Relaxed surfaces of SiMo4B4 (P-4m2)

Miller indices refer to the conventional cell with roughly a = 3.1 Å, c = 9.4 Å. A slab's termination, or an adsorbate's site, needn't be the most stable one. Unless it was free, the lattice is the bulk crystal's, which may come from another functional.

A (001) slab (8 B, 8 Mo and 2 Si atoms), relaxed in RPBE:
18
Lattice="4.4409 0 0 0 4.4409 0 0 0 24.3874" pbc="T T F"
Si 0 0 7.462
Mo 2.22 0 8.851
Mo 0 2.22 8.851
B 2.22 2.22 9.516
B 0 0 9.614
B 3.322 1.119 10.561
B 1.119 3.322 10.561
Mo 1.12 1.12 11.315
Mo 3.321 3.321 11.315
Mo 3.341 1.1 13.073
Mo 1.1 3.341 13.073
B 1.101 1.101 13.827
B 3.34 3.34 13.827
B 2.22 2.22 14.773
B 0 0 14.871
Mo 2.22 0 15.536
Mo 0 2.22 15.536
Si 2.22 2.22 16.925

A (001) slab with O added as an adsorbate (16 B, 16 Mo, 1 O and 4 Si atoms), relaxed in RPBE with the first 22 atoms held:
37
Lattice="4.4409 4.4409 0 -4.4409 4.4409 0 0 0 24.3874" pbc="T T F"
Si 0 0 6.212
Si 0 4.441 6.212
Mo 0 2.22 7.601
Mo -2.22 4.441 7.601
Mo 2.22 4.441 7.601
Mo 0 6.661 7.601
B -2.22 2.22 8.266
B 2.22 2.22 8.266
B 0 0 8.364
B 0 4.441 8.364
B -1.119 1.119 9.311
B -3.322 3.322 9.311
B 1.119 3.322 9.311
B -1.119 5.56 9.311
Mo 1.12 1.12 10.065
Mo -1.12 3.321 10.065
Mo 3.321 3.321 10.065
Mo 1.12 5.561 10.065
Mo -1.1 1.1 11.823
Mo -3.341 3.341 11.823
Mo 1.1 3.341 11.823
Mo -1.1 5.541 11.823
B 1.096 1.12 12.584
B -1.092 3.333 12.592
B 3.321 3.344 12.584
B 1.108 5.533 12.592
B -2.233 2.233 13.528
B 2.188 2.253 13.542
B -4.416 4.416 13.581
B 0.02 4.421 13.622
Mo -0.046 2.154 14.325
Mo -2.218 4.441 14.283
Mo 2.287 4.487 14.325
Mo 0 6.659 14.283
Si -2.186 6.627 15.68
Si -2.407 2.407 15.791
O -1.232 1.232 16.042

A (001) slab with O added as an adsorbate (16 B, 16 Mo, 1 O and 4 Si atoms), relaxed in RPBE with the first 22 atoms held:
37
Lattice="4.4409 4.4409 0 -4.4409 4.4409 0 0 0 24.3874" pbc="T T F"
Si 0 0 6.212
Si 0 4.441 6.212
Mo 0 2.22 7.601
Mo -2.22 4.441 7.601
Mo 2.22 4.441 7.601
Mo 0 6.661 7.601
B -2.22 2.22 8.266
B 2.22 2.22 8.266
B 0 0 8.364
B 0 4.441 8.364
B -1.119 1.119 9.311
B -3.322 3.322 9.311
B 1.119 3.322 9.311
B -1.119 5.56 9.311
Mo 1.12 1.12 10.065
Mo -1.12 3.321 10.065
Mo 3.321 3.321 10.065
Mo 1.12 5.561 10.065
Mo -1.1 1.1 11.823
Mo -3.341 3.341 11.823
Mo 1.1 3.341 11.823
Mo -1.1 5.541 11.823
B 1.103 1.103 12.565
B -1.102 3.339 12.566
B 3.33 3.33 12.562
B 1.106 5.547 12.588
B -2.196 2.245 13.533
B 2.228 2.228 13.52
B -0.022 4.419 13.618
B 4.412 4.413 13.574
Mo 0.018 2.163 14.302
Mo 2.215 4.434 14.275
Mo -2.278 4.459 14.302
Mo -0.007 6.656 14.276
Si 2.188 6.629 15.678
Si 2.388 2.388 15.775
O 1.206 1.207 15.988
